Relaxed point defects in Ba3ScBi3 (Cmce)

Each is one defect in a periodic cell, named by the atoms that it adds and removes. Nearby atoms may have rearranged, and its site needn't be the most stable one. Unless it was free, the lattice is the bulk crystal's, which may come from another functional.

Sc in place of one Bi atom (Ba24Bi23Sc9, charge +1, atomic moments summing to 1.7 μB), relaxed in r2SCAN+rVV10:
56
Lattice="10.8779 -3.7407 0 0 -14.9628 0 0 -7.4814 -14.4951" pbc="T T T"
Sc 1.814 -11.24 -14.484
Sc 1.853 -18.769 -14.446
Sc 9.066 -15.024 -14.445
Bi 10.814 -20.834 -13.078
Bi 10.863 -13.222 -13.068
Bi 7.314 -24.044 -12.879
Bi 7.449 -16.616 -12.696
Bi 3.497 -12.742 -12.72
Ba 3.718 -8.774 -12.682
Ba 7.05 -20.197 -12.634
Ba 3.964 -16.353 -12.589
Ba 7.021 -12.648 -12.647
Bi 3.417 -20.137 -12.473
Ba 0.044 -13.754 -12.187
Ba 10.761 -9.916 -11.896
Ba 0.592 -17.585 -9.744
Ba 10.856 -13.759 -9.528
Ba 6.648 -9.161 -9.46
Ba 7.258 -16.306 -9.156
Ba 3.82 -12.637 -9.188
Bi 7.813 -20.753 -9.074
Bi 7.429 -12.692 -9.114
Bi 3.234 -8.78 -9.133
Ba 4.34 -20.081 -9.029
Bi 3.759 -16.43 -8.966
Bi 0.084 -13.399 -8.738
Sc 9.214 -10.949 -7.535
Sc 1.53 -7.113 -7.476
Sc 9.23 -18.943 -7.271
Sc 9.245 -7.786 -7.339
Sc 1.89 -15.036 -7.189
Bi 0.19 -17.083 -5.915
Bi 10.859 -12.741 -5.849
Bi 7.494 -17.286 -5.58
Bi 7.456 -9.448 -5.65
Bi 3.445 -5.925 -5.563
Ba 7.097 -13.485 -5.476
Bi 3.5 -13.345 -5.503
Ba 3.735 -9.641 -5.463
Ba 3.917 -17.322 -5.344
Ba 6.908 -5.916 -5.176
Ba 0.002 -12.445 -5.072
Ba 0.137 -5.34 -4.556
Ba 10.846 -5.089 -2.381
Ba 0.018 -8.98 -2.274
Ba 6.993 -17.35 -2.013
Ba 3.83 -13.567 -2.008
Ba 7.029 -9.873 -1.963
Bi 7.395 -13.491 -1.872
Ba 3.848 -6.14 -1.896
Bi 3.502 -9.754 -1.788
Bi 3.433 -2.257 -1.831
Bi 7.404 -6.03 -1.74
Bi 0.062 -12.973 -1.499
Bi 0.002 -5.654 -1.22
Sc 9.042 -15.069 -0.087

Sc in place of one Bi atom (Ba24Bi23Sc9, charge +5, atomic moments summing to 0.4 μB), relaxed in r2SCAN+rVV10:
56
Lattice="10.8779 -3.7407 0 0 -14.9628 0 0 -7.4814 -14.4951" pbc="T T T"
Sc 1.832 -11.228 -14.466
Sc 9.068 -14.996 -14.392
Bi 7.382 -24.063 -12.926
Bi 10.852 -20.852 -12.893
Bi 3.525 -20.292 -12.86
Bi 0.041 -9.59 -12.906
Bi 7.392 -16.549 -12.671
Bi 3.503 -12.714 -12.65
Ba 3.879 -8.893 -12.666
Ba 7.034 -20.116 -12.567
Ba 3.845 -16.317 -12.579
Ba 7.046 -12.676 -12.509
Ba 0.023 -21.127 -12.383
Ba 0.041 -13.671 -12.251
Ba 7.327 -9.155 -9.626
Ba 3.581 -19.863 -9.518
Ba 10.864 -13.64 -9.453
Ba 10.739 -21.056 -9.435
Ba 6.941 -16.294 -9.174
Ba 3.858 -12.662 -9.142
Bi 3.355 -16.402 -9.03
Bi 7.43 -12.74 -8.903
Bi 3.607 -8.94 -8.93
Bi 10.653 -17.044 -8.758
Bi 7.026 -20.503 -8.698
Bi 0.07 -5.799 -8.69
Sc 1.688 -14.891 -7.275
Sc 5.442 -7.508 -7.253
Sc 8.88 -18.701 -7.227
Sc 8.977 -11.123 -7.169
Sc 1.867 -7.438 -7.217
Bi 10.796 -20.278 -5.678
Bi 7.109 -9.344 -5.664
Bi 0.033 -8.93 -5.621
Bi 7.262 -17.103 -5.513
Bi 3.396 -13.491 -5.47
Ba 3.77 -17.112 -5.362
Ba 6.951 -13.55 -5.269
Ba 3.58 -10.118 -5.106
Ba 10.724 -16.234 -4.981
Ba 10.634 -8.69 -4.93
Ba 7.351 -5.719 -4.83
Ba 10.851 -12.494 -2.075
Ba 0.047 -1.263 -2.097
Ba 7.006 -17.234 -1.929
Ba 3.824 -13.61 -1.91
Ba 6.978 -9.794 -1.857
Bi 7.372 -13.36 -1.776
Bi 3.479 -2.298 -1.841
Bi 3.481 -9.589 -1.712
Ba 3.909 -6.063 -1.677
Bi 0.024 -12.812 -1.542
Bi 10.875 -9.094 -1.519
Bi 7.403 -5.87 -1.527
Sc 9.044 -14.926 -0.049
Sc 1.832 -11.183 0.001

Sc in place of one Ba atom (Ba23Bi24Sc9, charge +1), relaxed in r2SCAN+rVV10:
56
Lattice="10.8779 -3.7407 0 0 -14.9628 0 0 -7.4814 -14.4951" pbc="T T T"
Sc 9.076 -22.433 -14.469
Sc 1.818 -18.698 -14.479
Sc 9.065 -14.81 -14.414
Sc 1.8 -11.054 -14.406
Bi 10.876 -12.774 -13.166
Bi 0.007 -17.07 -12.956
Bi 7.442 -16.441 -12.681
Bi 3.405 -12.661 -12.653
Bi 7.728 -24.096 -12.619
Bi 3.19 -20.381 -12.647
Ba 6.914 -20.048 -12.592
Ba 3.849 -16.282 -12.567
Sc 0.019 -21.058 -12.502
Ba 6.998 -12.607 -12.499
Ba 4.021 -8.892 -12.537
Ba 10.854 -17.482 -12.152
Ba 0.027 -9.887 -9.727
Ba 10.867 -21.341 -9.492
Bi 0.014 -6.15 -9.328
Ba 3.869 -20.091 -9.159
Bi 7.407 -20.238 -9.081
Ba 7.024 -16.365 -9.113
Ba 3.826 -12.624 -9.095
Ba 7.052 -8.869 -9.137
Bi 3.461 -16.509 -9.047
Bi 7.355 -12.814 -8.98
Bi 3.551 -9.055 -9.012
Bi 10.876 -16.958 -8.659
Sc 9.07 -11.235 -7.365
Sc 1.834 -7.489 -7.374
Sc 9.055 -18.729 -7.276
Sc 1.812 -14.993 -7.26
Bi 10.864 -20.514 -5.871
Bi 0.018 -9.103 -5.79
Bi 7.446 -9.704 -5.51
Bi 3.443 -5.958 -5.514
Bi 7.431 -17.211 -5.436
Bi 3.454 -13.47 -5.437
Ba 3.868 -17.31 -5.331
Ba 7.032 -13.563 -5.313
Ba 3.852 -9.825 -5.326
Ba 7.013 -6.093 -5.339
Ba 0.005 -12.489 -4.932
Ba 0.002 -5.145 -4.934
Ba 10.874 -5.083 -2.413
Ba 10.875 -12.476 -2.215
Ba 7.063 -17.322 -1.891
Ba 3.835 -13.579 -1.908
Ba 7.056 -9.751 -1.914
Ba 3.807 -6.005 -1.897
Bi 7.389 -13.411 -1.717
Bi 3.497 -9.675 -1.729
Bi 7.363 -5.946 -1.749
Bi 3.517 -2.203 -1.742
Bi 0 -5.309 -1.392
Bi 0.003 -12.998 -1.336

One interstitial Sc atom (Ba48Bi48Sc17, charge +3), relaxed in r2SCAN+rVV10:
113
Lattice="0 -14.9628 0 0 -7.4814 14.4951 -21.7559 0 0" pbc="T T T"
Sc -16.321 -14.958 0
Sc -19.838 -11.274 0.012
Sc -1.815 -11.218 0.005
Sc -12.717 -0.002 0
Bi -10.914 -13.317 1.498
Bi -18.053 -13.07 1.546
Bi -21.638 -9.641 1.533
Bi -10.835 -5.789 1.471
Bi -21.719 -2.136 1.539
Bi -3.45 -12.788 1.746
Bi -18.225 -5.317 1.71
Bi -3.434 -5.299 1.735
Bi -14.525 -1.496 1.726
Bi -7.35 -9.021 1.766
Bi -14.325 -8.937 1.801
Bi -7.412 -1.547 1.756
Ba -6.986 -12.627 1.908
Ba -17.871 -8.854 1.929
Ba -3.83 -8.875 1.929
Ba -14.691 -5.178 1.89
Ba -6.99 -5.138 1.926
Ba -3.856 -1.422 1.917
Ba -14.503 -12.403 2.11
Ba -21.751 -13.688 2.222
Ba -21.716 -6.186 2.224
Ba -10.79 -9.892 2.269
Ba -10.865 -2.419 2.279
Ba -18.194 -1.696 2.378
Ba -10.84 -13.643 5.025
Ba -0.037 -9.919 5.023
Ba -10.864 -6.156 4.978
Ba -0.042 -17.399 5.078
Ba -7.026 -16.351 5.326
Ba -17.905 -12.645 5.305
Ba -3.854 -12.606 5.314
Ba -7.016 -8.854 5.332
Ba -17.882 -5.176 5.282
Ba -3.852 -5.135 5.308
Ba -14.711 -16.351 5.398
Bi -18.255 -9.071 5.447
Ba -14.707 -8.828 5.354
Bi -14.353 -5.225 5.428
Bi -3.501 -16.487 5.475
Bi -14.378 -12.783 5.535
Bi -7.379 -12.744 5.454
Bi -3.492 -9.019 5.48
Bi -7.39 -5.253 5.466
Bi -18.237 -16.548 5.708
Bi -21.727 -13.323 5.717
Bi -0.014 -5.836 5.707
Bi -10.89 -17.015 5.762
Bi -10.874 -9.549 5.757
Sc -1.853 -14.954 7.242
Sc -12.7 -11.224 7.247
Sc -9.013 -11.225 7.242
Sc -19.934 -7.519 7.166
Sc -1.848 -7.491 7.242
Sc -12.699 -3.746 7.247
Sc -9.042 -3.743 7.243
Sc -19.932 -14.925 7.323
Bi -10.872 -12.9 8.733
Bi -10.885 -5.435 8.728
Bi -0.017 -16.605 8.78
Bi -21.728 -9.121 8.769
Bi -18.238 -5.899 8.785
Bi -7.393 -17.192 9.018
Bi -18.255 -13.366 9.04
Bi -3.496 -13.426 9.006
Bi -14.375 -9.66 8.959
Bi -7.372 -9.708 9.03
Bi -3.495 -5.955 9.005
Bi -14.354 -17.227 9.065
Ba -14.707 -13.619 9.139
Ba -14.709 -6.096 9.098
Ba -17.885 -17.266 9.206
Ba -3.857 -17.312 9.175
Ba -7.019 -13.597 9.155
Ba -17.903 -9.802 9.185
Ba -3.843 -9.832 9.165
Ba -7.021 -6.099 9.154
Ba -0.048 -5.052 9.402
Ba -10.863 -16.294 9.51
Ba -0.037 -12.51 9.472
Ba -10.832 -8.808 9.467
Ba -18.196 -20.738 12.119
Ba -10.87 -20.032 12.211
Ba -10.789 -12.557 12.221
Ba -21.726 -16.242 12.265
Ba -21.743 -8.76 12.259
Ba -14.501 -10.042 12.387
Ba -3.855 -21.029 12.557
Ba -14.704 -17.269 12.599
Ba -6.999 -17.312 12.561
Ba -17.871 -13.584 12.562
Ba -3.829 -13.562 12.56
Ba -6.973 -9.824 12.577
Bi -7.414 -20.909 12.723
Bi -3.448 -17.149 12.748
Bi -14.323 -13.508 12.69
Bi -7.349 -13.43 12.722
Bi -3.434 -9.655 12.729
Bi -14.523 -20.941 12.773
Bi -18.238 -17.12 12.781
Bi -21.726 -20.309 12.944
Bi -18.046 -9.36 12.944
Bi -10.84 -16.663 13.017
Bi -21.618 -12.792 12.954
Bi -10.925 -9.138 12.991
Sc -12.648 -14.965 14.492
Sc -8.99 -14.968 14.49
Sc -19.819 -11.162 14.478
Sc -1.806 -11.226 14.474
Sc -9.039 -7.49 14.485

One Sc vacancy (Ba48Bi48Sc15, charge -3), relaxed in r2SCAN+rVV10:
111
Lattice="0 -14.9628 0 0 -7.4814 14.4951 -21.7559 0 0" pbc="T T T"
Sc -1.865 -11.222 0.001
Sc -12.722 -7.478 0.002
Sc -9.073 -7.475 0.001
Sc -19.914 -3.747 0.007
Sc -1.87 -3.74 0.002
Bi -0.013 -9.574 1.494
Bi -10.882 -5.736 1.456
Bi -0.027 -2.086 1.5
Bi -10.782 -13.347 1.571
Ba -14.45 -13.033 1.667
Bi -18.236 -12.757 1.741
Bi -14.342 -9.1 1.743
Bi -3.489 -12.772 1.778
Bi -7.403 -9 1.771
Bi -18.316 -5.343 1.771
Bi -3.521 -5.293 1.762
Bi -7.371 -1.567 1.758
Ba -7.087 -12.621 1.927
Ba -17.838 -8.935 1.907
Ba -3.887 -8.88 1.908
Ba -14.744 -5.122 1.917
Ba -7.103 -5.098 1.921
Bi -14.539 -1.649 1.882
Ba -17.936 -1.415 1.933
Ba -3.879 -1.392 1.909
Ba -11.124 -2.157 2.006
Ba -21.734 -13.648 2.247
Ba -0.023 -6.188 2.248
Ba -10.889 -9.988 2.253
Ba -10.886 -6.103 4.936
Ba -0.013 -17.382 4.997
Ba -10.861 -13.665 5.006
Ba -0.003 -9.905 4.982
Ba -14.735 -16.348 5.32
Ba -7.076 -16.348 5.273
Ba -17.836 -12.626 5.277
Ba -3.86 -12.607 5.318
Ba -14.695 -8.904 5.285
Ba -7.056 -8.855 5.317
Ba -17.885 -5.135 5.308
Ba -3.873 -5.123 5.316
Bi -14.33 -12.741 5.444
Bi -18.301 -16.509 5.505
Bi -3.508 -16.491 5.482
Bi -7.363 -12.75 5.504
Bi -18.26 -9.023 5.48
Bi -3.498 -9.015 5.466
Bi -14.368 -5.307 5.505
Bi -7.382 -5.283 5.497
Bi -10.875 -17.095 5.665
Bi -0.013 -13.285 5.764
Bi -10.86 -9.513 5.764
Bi -0.016 -5.809 5.753
Sc -12.718 -18.697 7.244
Sc -9.051 -18.696 7.242
Sc -12.704 -11.218 7.248
Sc -9.037 -11.216 7.248
Sc -19.923 -7.494 7.235
Sc -1.861 -7.481 7.241
Sc -19.919 -14.952 7.262
Sc -1.856 -14.963 7.255
Bi -0.013 -16.638 8.743
Bi -10.858 -12.923 8.731
Bi -0.018 -9.158 8.734
Bi -10.874 -5.335 8.824
Bi -7.38 -17.15 8.99
Bi -14.366 -17.131 8.99
Bi -18.256 -13.423 9.015
Bi -3.494 -13.429 9.03
Bi -7.364 -9.68 8.991
Bi -3.511 -5.951 9.014
Bi -18.301 -5.938 8.988
Bi -14.33 -9.696 9.052
Ba -17.882 -17.311 9.187
Ba -3.871 -17.319 9.178
Ba -7.055 -13.579 9.177
Ba -14.693 -13.537 9.21
Ba -17.836 -9.818 9.215
Ba -3.862 -9.834 9.179
Ba -14.733 -6.09 9.171
Ba -7.081 -6.083 9.213
Ba -21.752 -12.538 9.517
Ba -10.859 -8.766 9.488
Ba -0.017 -5.067 9.5
Ba -10.885 -16.334 9.56
Ba -0.02 -16.263 12.249
Ba -10.891 -12.448 12.241
Ba -21.737 -8.799 12.253
Ba -11.127 -20.273 12.487
Ba -17.935 -21.036 12.56
Ba -3.891 -21.047 12.587
Bi -14.538 -20.794 12.61
Ba -14.741 -17.319 12.58
Ba -7.106 -17.327 12.572
Ba -3.888 -13.567 12.586
Ba -17.839 -13.513 12.59
Ba -7.089 -9.812 12.566
Bi -7.38 -20.858 12.727
Bi -3.519 -17.154 12.734
Bi -18.311 -17.107 12.725
Bi -7.403 -13.431 12.723
Bi -3.492 -9.671 12.719
Bi -14.342 -13.342 12.752
Bi -18.242 -9.695 12.753
Ba -14.451 -9.411 12.824
Bi -10.783 -9.088 12.923
Bi -0.026 -20.361 12.998
Bi -10.881 -16.698 13.04
Bi -0.022 -12.877 13.006
Sc -9.024 -22.437 14.492
Sc -19.908 -18.703 14.489

One interstitial H atom (Ba24Bi24HSc8, charge +1), relaxed in r2SCAN+rVV10:
57
Lattice="10.8779 -3.7407 0 0 -14.9628 0 0 -7.4814 -14.4951" pbc="T T T"
Sc 9.051 -22.449 -14.484
Sc 1.858 -18.715 -14.482
Sc 9.071 -14.975 -14.489
Sc 1.878 -11.237 -14.494
Bi 0.019 -17.045 -12.993
Bi 0.045 -9.573 -12.991
Bi 7.399 -23.991 -12.723
Bi 3.501 -20.261 -12.715
Bi 7.406 -16.5 -12.728
Bi 3.518 -12.752 -12.681
Ba 7.041 -20.093 -12.568
Ba 3.864 -16.369 -12.558
Ba 7.062 -12.62 -12.575
Ba 3.875 -8.878 -12.586
Ba 0.005 -21.131 -12.247
Ba 0.021 -13.648 -12.228
Ba 10.865 -21.096 -9.5
Ba 10.872 -13.64 -9.492
Ba 3.835 -20.053 -9.2
Ba 7.042 -16.35 -9.176
Ba 7.079 -8.844 -9.192
Ba 3.877 -12.615 -9.132
Bi 7.364 -20.232 -9.001
Bi 3.49 -16.472 -9.016
Bi 7.4 -12.745 -9.021
Bi 3.514 -8.946 -8.969
Bi 0.004 -13.269 -8.73
Bi 10.87 -9.528 -8.72
Sc 9.038 -18.692 -7.256
Sc 1.829 -14.947 -7.247
Sc 9.011 -11.209 -7.233
Sc 1.78 -7.474 -7.231
H 3.891 -7.241 -6.958
Bi 0.004 -16.633 -5.761
Bi 10.86 -12.886 -5.737
Bi 7.402 -17.168 -5.472
Bi 3.492 -13.439 -5.46
Bi 7.35 -9.664 -5.479
Ba 3.895 -17.225 -5.358
Bi 3.507 -5.959 -5.439
Ba 7.037 -13.579 -5.31
Ba 3.823 -9.882 -5.29
Ba 7.111 -6.066 -5.298
Ba 10.873 -16.29 -4.973
Ba 10.805 -8.784 -4.974
Ba 0.015 -8.816 -2.216
Ba 0.045 -1.323 -2.246
Ba 7.06 -17.321 -1.922
Ba 3.872 -13.594 -1.904
Ba 7.046 -9.85 -1.913
Bi 7.409 -13.433 -1.768
Bi 3.511 -9.702 -1.758
Ba 3.919 -6.136 -1.801
Bi 7.438 -5.949 -1.771
Bi 3.523 -2.262 -1.812
Bi 0.018 -12.895 -1.48
Bi 0.042 -5.418 -1.492

One interstitial H atom (Ba48Bi48HSc16, charge -1), relaxed in r2SCAN+rVV10:
113
Lattice="0 -14.9628 0 0 -7.4814 14.4951 -21.7559 0 0" pbc="T T T"
Sc -9.025 -14.958 0.005
Sc -12.747 -7.529 0.015
Sc -9.044 -7.495 0.015
Sc -19.862 -3.681 0.046
Sc -1.83 -3.726 0.005
Bi -10.88 -13.331 1.518
Bi -0.061 -9.533 1.467
Bi -10.9 -5.849 1.502
Bi -0.003 -2.051 1.501
Bi -18.381 -12.68 1.67
Bi -14.28 -1.699 1.663
Bi -3.513 -12.758 1.754
Bi -14.379 -9.126 1.761
Bi -7.401 -9.034 1.779
Bi -18.264 -5.299 1.772
Bi -3.483 -5.276 1.767
Bi -7.374 -1.547 1.763
Ba -7.04 -12.613 1.924
Ba -17.907 -8.922 1.92
Ba -3.859 -8.863 1.918
Ba -14.742 -5.2 1.923
Ba -7.029 -5.135 1.922
Ba -3.849 -1.384 1.922
Ba -14.864 -12.87 2.071
Ba -17.796 -1.256 2.059
Ba -0.026 -13.623 2.22
Ba -21.743 -6.16 2.244
Ba -10.907 -9.943 2.276
Ba -10.852 -2.445 2.256
H -16.327 -14.602 3.621
Ba -0.042 -17.394 4.987
Ba -10.855 -13.609 5.028
Ba -21.72 -9.928 4.968
Ba -10.896 -6.144 4.998
Ba -14.841 -16.216 5.175
Ba -17.775 -12.861 5.17
Ba -7.043 -16.33 5.318
Ba -3.838 -12.596 5.315
Ba -14.727 -8.909 5.322
Ba -7.023 -8.849 5.321
Ba -17.9 -5.185 5.313
Ba -3.85 -5.123 5.32
Bi -3.523 -16.493 5.479
Bi -7.365 -12.737 5.485
Bi -18.254 -9.104 5.479
Bi -3.481 -9.012 5.462
Bi -14.38 -5.282 5.466
Bi -7.394 -5.255 5.477
Bi -18.361 -16.645 5.572
Bi -14.264 -12.666 5.574
Bi -0.015 -13.309 5.738
Bi -21.739 -5.827 5.749
Bi -10.884 -16.996 5.75
Bi -10.819 -9.513 5.787
Sc -9.057 -18.685 7.24
Sc -12.774 -18.646 7.2
Sc -19.937 -14.974 7.25
Sc -1.866 -14.96 7.242
Sc -19.892 -7.521 7.228
Sc -1.833 -7.492 7.233
Sc -12.634 -11.166 7.336
Sc -8.993 -11.205 7.274
Bi -0.047 -16.641 8.733
Bi 0.001 -9.174 8.721
Bi -10.923 -5.368 8.723
Bi -10.808 -12.9 8.774
Bi -14.392 -17.154 9.015
Bi -7.399 -17.175 9.021
Bi -18.258 -13.458 9.002
Bi -3.493 -13.426 9.031
Bi -7.35 -9.668 9.033
Bi -18.261 -5.989 9.014
Bi -3.486 -5.957 9.004
Ba -17.884 -9.878 9.142
Bi -14.337 -9.656 9.055
Ba -17.909 -17.339 9.16
Ba -3.855 -17.325 9.172
Ba -14.713 -13.578 9.167
Ba -7.025 -13.588 9.191
Ba -3.832 -9.842 9.174
Ba -14.721 -6.083 9.173
Ba -7.029 -6.078 9.167
Ba -10.902 -16.295 9.512
Ba -21.747 -12.554 9.495
Ba -10.835 -8.749 9.53
Ba -21.741 -5.065 9.474
Ba -10.898 -20.019 12.245
Ba -0.047 -16.217 12.21
Ba -21.743 -8.799 12.228
Ba -10.894 -12.533 12.267
Ba -3.861 -21.055 12.56
Ba -17.927 -21.042 12.576
Ba -14.76 -17.344 12.599
Ba -7.045 -17.308 12.576
Ba -17.916 -13.551 12.572
Ba -3.859 -13.547 12.582
Ba -14.739 -9.851 12.579
Ba -7.026 -9.827 12.58
Bi -14.384 -20.922 12.741
Bi -7.399 -20.888 12.72
Bi -18.303 -17.121 12.686
Bi -3.526 -17.131 12.716
Bi -14.37 -13.456 12.73
Bi -7.4 -13.418 12.748
Bi -3.481 -9.673 12.729
Bi -18.257 -9.649 12.729
Bi -0.074 -20.361 12.958
Bi -10.877 -16.636 13.007
Bi -21.715 -12.829 13.008
Bi -10.84 -9.142 12.995
Sc -19.999 -18.645 14.402
Sc -1.89 -18.687 14.469
Sc -12.711 -7.497 14.482

One interstitial H atom (Ba48Bi48HSc16, atomic moments summing to 0.6 μB), relaxed in r2SCAN+rVV10:
113
Lattice="0 -14.9628 0 0 -7.4814 14.4951 -21.7559 0 0" pbc="T T T"
Sc -12.719 -7.492 0.009
Sc -9.028 -7.494 0.005
Sc -12.726 -0.002 0.003
Bi -10.876 -13.308 1.493
Bi -0.003 -9.555 1.477
Bi -10.872 -5.827 1.495
Bi -0.005 -2.101 1.487
Bi -18.275 -12.76 1.755
Bi -3.487 -12.767 1.758
Bi -14.371 -9.03 1.773
Bi -7.384 -9.035 1.772
Bi -18.276 -5.29 1.772
Bi -3.485 -5.297 1.755
Bi -14.367 -1.548 1.772
Bi -7.389 -1.548 1.764
Ba -14.734 -12.624 1.926
Ba -7.023 -12.629 1.907
Ba -17.91 -8.892 1.924
Ba -3.848 -8.885 1.915
Ba -14.729 -5.142 1.923
Ba -7.022 -5.141 1.917
Ba -17.902 -1.4 1.913
Ba -3.852 -1.403 1.916
Ba 0 -13.662 2.142
Ba -0.007 -6.175 2.25
Ba -10.872 -9.921 2.262
Ba -10.877 -2.437 2.26
Ba -0.01 -17.38 4.986
Ba -10.887 -13.644 4.991
Ba -0.01 -9.929 4.961
Ba -10.877 -6.161 4.987
Ba -7.053 -16.356 5.316
Ba -14.731 -16.347 5.328
Ba -17.917 -12.628 5.318
Ba -3.879 -12.614 5.313
Ba -14.73 -8.874 5.327
Ba -7.027 -8.869 5.323
Ba -17.916 -5.126 5.323
Ba -3.848 -5.149 5.311
Bi -18.275 -16.484 5.468
Bi -3.529 -16.53 5.474
Bi -7.407 -12.756 5.461
Bi -14.376 -12.748 5.487
Bi -18.27 -9.037 5.475
Bi -3.491 -9.018 5.465
Bi -14.378 -5.273 5.478
Bi -7.384 -5.278 5.474
Bi -0.18 -13.38 5.617
Bi -10.875 -17.03 5.764
Bi -10.877 -9.543 5.767
Bi -21.75 -5.814 5.75
H -19.845 -12.915 7.142
Sc -19.932 -14.891 7.219
Sc -9.037 -11.229 7.248
Sc -19.915 -7.5 7.237
Sc -1.834 -7.498 7.231
Sc -9.038 -3.756 7.247
Sc -12.719 -3.747 7.243
Sc -1.891 -15.009 7.259
Sc -12.715 -11.223 7.253
Bi -21.746 -16.637 8.719
Bi -10.873 -12.91 8.736
Bi 0.001 -9.195 8.708
Bi -10.881 -5.43 8.732
Bi -14.372 -17.192 9.021
Bi -7.389 -17.193 9.022
Bi -3.494 -13.434 9.03
Bi -14.365 -9.698 9.028
Bi -7.379 -9.7 9.014
Bi -18.267 -5.984 9.019
Bi -3.479 -5.986 9.019
Bi -18.191 -13.538 9.12
Ba -17.918 -17.332 9.16
Ba -3.86 -17.348 9.183
Ba -14.67 -13.598 9.184
Ba -7.035 -13.592 9.175
Ba -17.893 -9.849 9.179
Ba -3.843 -9.849 9.171
Ba -14.725 -6.105 9.176
Ba -7.025 -6.113 9.171
Ba -21.719 -12.583 9.422
Ba -10.875 -16.296 9.512
Ba -10.873 -8.814 9.51
Ba -21.752 -5.066 9.489
Ba -10.882 -20.021 12.238
Ba -0.003 -16.267 12.233
Ba -10.871 -12.538 12.24
Ba -0.002 -8.801 12.21
Ba -17.909 -21.054 12.573
Ba -3.848 -21.063 12.574
Ba -14.736 -17.308 12.572
Ba -7.03 -17.314 12.579
Ba -17.89 -13.581 12.649
Ba -3.852 -13.575 12.578
Ba -14.728 -9.832 12.579
Ba -7.023 -9.838 12.571
Bi -14.369 -20.903 12.73
Bi -7.384 -20.911 12.725
Bi -18.272 -17.161 12.72
Bi -3.49 -17.166 12.728
Bi -14.357 -13.423 12.739
Bi -7.388 -13.427 12.733
Bi -18.267 -9.675 12.728
Bi -3.487 -9.667 12.726
Bi -0.006 -20.366 12.977
Bi -10.876 -16.634 13.008
Bi 0.001 -12.86 12.953
Bi -10.881 -9.147 13.005
Sc -19.921 -18.701 14.478
Sc -1.844 -18.705 14.487
Sc -19.913 -11.225 14.483
Sc -1.85 -11.228 14.479
Sc -9.032 -7.487 14.493

Ca in place of one Sc atom (Ba24Bi24CaSc7, charge +1), relaxed in r2SCAN+rVV10:
56
Lattice="10.8779 -3.7407 0 0 -14.9628 0 0 -7.4814 -14.4951" pbc="T T T"
Sc 9.053 -14.932 -14.471
Ca 8.915 -22.272 -13.995
Bi 10.874 -13.254 -12.998
Bi 0.313 -16.906 -12.926
Bi 3.371 -20.345 -12.837
Bi 3.469 -12.744 -12.767
Bi 7.401 -16.53 -12.737
Ba 3.86 -16.313 -12.572
Ba 6.998 -12.679 -12.553
Bi 7.189 -9.192 -12.513
Ba 3.766 -8.92 -12.514
Ba 6.844 -19.995 -12.365
Ba 0.001 -13.586 -12.253
Ba 10.759 -24.868 -12.149
Ba 10.854 -21.065 -9.484
Ba 0.004 -9.93 -9.477
Ba 7.037 -16.389 -9.172
Ba 3.836 -12.615 -9.193
Ba 3.767 -20.095 -9.146
Bi 7.408 -12.765 -9.058
Ba 6.97 -8.86 -9.077
Bi 7.325 -20.238 -8.972
Bi 3.514 -16.494 -9.001
Bi 3.455 -9.032 -8.981
Bi 10.873 -17.077 -8.751
Bi 0.003 -5.76 -8.699
Sc 9.048 -11.218 -7.265
Sc 9.012 -18.711 -7.219
Sc 1.858 -14.972 -7.226
Sc 1.834 -7.48 -7.22
Bi 10.875 -20.35 -5.729
Bi 10.863 -12.856 -5.748
Ba 6.972 -13.672 -5.605
Bi 7.357 -17.249 -5.416
Bi 3.452 -13.447 -5.395
Bi 7.388 -9.754 -5.437
Bi 3.482 -5.976 -5.428
Ba 3.832 -17.337 -5.307
Ba 3.855 -9.866 -5.327
Ba 7.016 -6.104 -5.321
Ba 10.836 -16.222 -5.134
Ba 10.873 -8.765 -5.009
Bi 7.964 -13.916 -2.251
Ba 0.265 -8.682 -2.274
Ba 10.85 -19.82 -2.247
Ba 4.253 -13.614 -1.928
Ba 7.176 -9.79 -1.933
Ba 3.861 -6.11 -1.896
Ba 6.926 -17.441 -1.767
Bi 3.653 -9.79 -1.754
Bi 7.391 -5.999 -1.777
Bi 3.424 -2.103 -1.781
Bi 10.442 -16.225 -1.692
Bi 10.871 -9.074 -1.522
Sc 1.8 -11.226 -0.083
Sc 1.833 -3.697 -0.031
